Relaxed crystal structures

Ba3O2Te (Immm), relaxed in r2SCAN:
{"group": "Immm", "cell": {"a": 4.68, "b": 5.454, "c": 13.555}, "sites": [["Ba", "2a", 0, 0, 0], ["Ba", "4j", 0.5, 0, 0.2801], ["O", "4i", 0, 0, 0.1916], ["Te", "2c", 0.5, 0.5, 0]]}

Ba5O4Te (Immm), relaxed in r2SCAN:
{"group": "Immm", "cell": {"a": 4.287, "b": 5.533, "c": 21.701}, "sites": [["Ba", "2a", 0, 0, 0], ["Ba", "4j", 0.5, 0, 0.3688], ["Ba", "4j", 0.5, 0, 0.1956], ["O", "4i", 0, 0, 0.1232], ["O", "4i", 0, 0, 0.2971], ["Te", "2c", 0.5, 0.5, 0]]}

Ba4O3Te (Pmmm), relaxed in r2SCAN:
{"group": "Pmmm", "cell": {"a": 4.337, "b": 5.456, "c": 9.039}, "sites": [["Ba", "1a", 0, 0, 0], ["Te", "1f", 0.5, 0.5, 0], ["O", "2q", 0, 0, 0.2973], ["Ba", "2r", 0, 0.5, 0.307], ["Ba", "1d", 0.5, 0, 0.5], ["O", "1h", 0.5, 0.5, 0.5]]}

RaBa2O2Te (Immm), relaxed in r2SCAN:
{"group": "Immm", "cell": {"a": 4.649, "b": 5.544, "c": 13.866}, "sites": [["Ra", "2a", 0, 0, 0], ["Ba", "4j", 0.5, 0, 0.283], ["O", "4i", 0, 0, 0.1954], ["Te", "2c", 0.5, 0.5, 0]]}
